Relaxed crystal structures

EuNiO3 (Pnma), relaxed in PBE:
{"group": "Pbnm", "cell": {"a": 5.352, "b": 5.396, "c": 7.613}, "sites": [["Eu", "4c", 0.9932, 0.0447, 0.25], ["Ni", "4b", 0.5, 0, 0], ["O", "4c", 0.0724, 0.4889, 0.25], ["O", "8d", 0.7046, 0.2955, 0.0369]]}

EuNi4B (P6/mmm), relaxed in PBE:
{"group": "P6/mmm", "cell": {"a": 5.077, "c": 6.911}, "sites": [["Eu", "1a", 0, 0, 0], ["Eu", "1b", 0, 0, 0.5], ["Ni", "2c", "1/3", "2/3", 0], ["Ni", "6i", 0.5, 0, 0.295], ["B", "2d", "1/3", "2/3", 0.5]]}

EuNi2B2C (I4/mmm), relaxed in PBE:
{"group": "I4/mmm", "cell": {"a": 3.66, "c": 10.098}, "sites": [["Eu", "2a", 0, 0, 0], ["Ni", "4d", 0, 0.5, 0.25], ["B", "4e", 0, 0, 0.3527], ["C", "2b", 0, 0, 0.5]]}

EuNi4B4 (P42/n), relaxed in PBE:
{"group": "P4_2/n", "origin": 2, "cell": {"a": 7.197, "c": 3.752}, "sites": [["Eu", "2b", 0.25, 0.25, 0.75], ["Ni", "8g", 0.6065, 0.1446, 0.1496], ["B", "8g", 0.5814, 0.0442, 0.6501]]}

EuCo2Ni2B4 (P-4), relaxed in PBE:
{"group": "P-4", "cell": {"a": 7.086, "c": 3.793}, "sites": [["Eu", "1a", 0, 0, 0], ["Eu", "1d", 0.5, 0.5, 0.5], ["Ni", "4h", 0.355, 0.8861, 0.3949], ["Co", "4h", 0.1418, 0.6149, 0.1092], ["B", "4h", 0.3402, 0.7916, 0.899], ["B", "4h", 0.1678, 0.6966, 0.6081]]}

LaEuNi2O6 (Pmc21), relaxed in PBE:
{"group": "Pmc2_1", "cell": {"a": 7.754, "b": 5.391, "c": 5.412}, "sites": [["Eu", "2a", 0, 0.7435, 0.04], ["La", "2b", 0.5, 0.7567, 0.9621], ["Ni", "4c", 0.2455, 0.25, -0.0012], ["O", "2a", 0, 0.8231, 0.4853], ["O", "2b", 0.5, 0.6915, 0.5003], ["O", "4c", 0.2096, 0.4592, 0.2892], ["O", "4c", 0.2813, 0.0393, 0.7084]]}

EuNi2Ru2B4 (P-4), relaxed in PBE:
{"group": "P-4", "cell": {"a": 7.318, "c": 3.946}, "sites": [["Eu", "1a", 0, 0, 0], ["Eu", "1d", 0.5, 0.5, 0.5], ["Ni", "4h", 0.3525, 0.8892, 0.3897], ["Ru", "4h", 0.1381, 0.623, 0.1162], ["B", "4h", 0.3418, 0.8071, 0.891], ["B", "4h", 0.1759, 0.709, 0.6115]]}

EuNi2Ru2B4 (P42mc), relaxed in PBE:
{"group": "P4_2mc", "cell": {"a": 5.278, "c": 7.208}, "sites": [["Eu", "2c", 0, 0.5, 0.5], ["Ru", "4e", 0.2427, 0.5, 0.8709], ["Ni", "4d", 0.2486, 0, 0.6439], ["B", "4e", 0.3289, 0.5, 0.1577], ["B", "4d", 0.1678, 0, 0.3493]]}

EuNi2Ru2B4 (P42), relaxed in PBE:
{"group": "P4_2", "cell": {"a": 7.285, "c": 3.935}, "sites": [["Eu", "2c", 0.5, 0, 0.75], ["Ni", "4d", 0.8731, 0.8837, 0.0488], ["Ru", "4d", 0.6572, 0.6144, 0.7736], ["B", "4d", 0.8374, 0.813, 0.5524], ["B", "4d", 0.6672, 0.7264, 0.2711]]}

EuNi2B6 (Cmmm), relaxed in PBE:
{"group": "Cmmm", "cell": {"a": 4.469, "b": 11.409, "c": 3.289}, "sites": [["Eu", "2a", 0, 0, 0], ["Ni", "4i", 0, 0.2958, 0], ["B", "4j", 0, 0.4237, 0.5], ["B", "8q", 0.193, 0.1743, 0.5]]}

EuNi2Si2 (I4/mmm), relaxed in PBE:
{"group": "I4/mmm", "cell": {"a": 4.022, "c": 9.742}, "sites": [["Eu", "2a", 0, 0, 0], ["Ni", "4d", 0, 0.5, 0.25], ["Si", "4e", 0, 0, 0.3693]]}
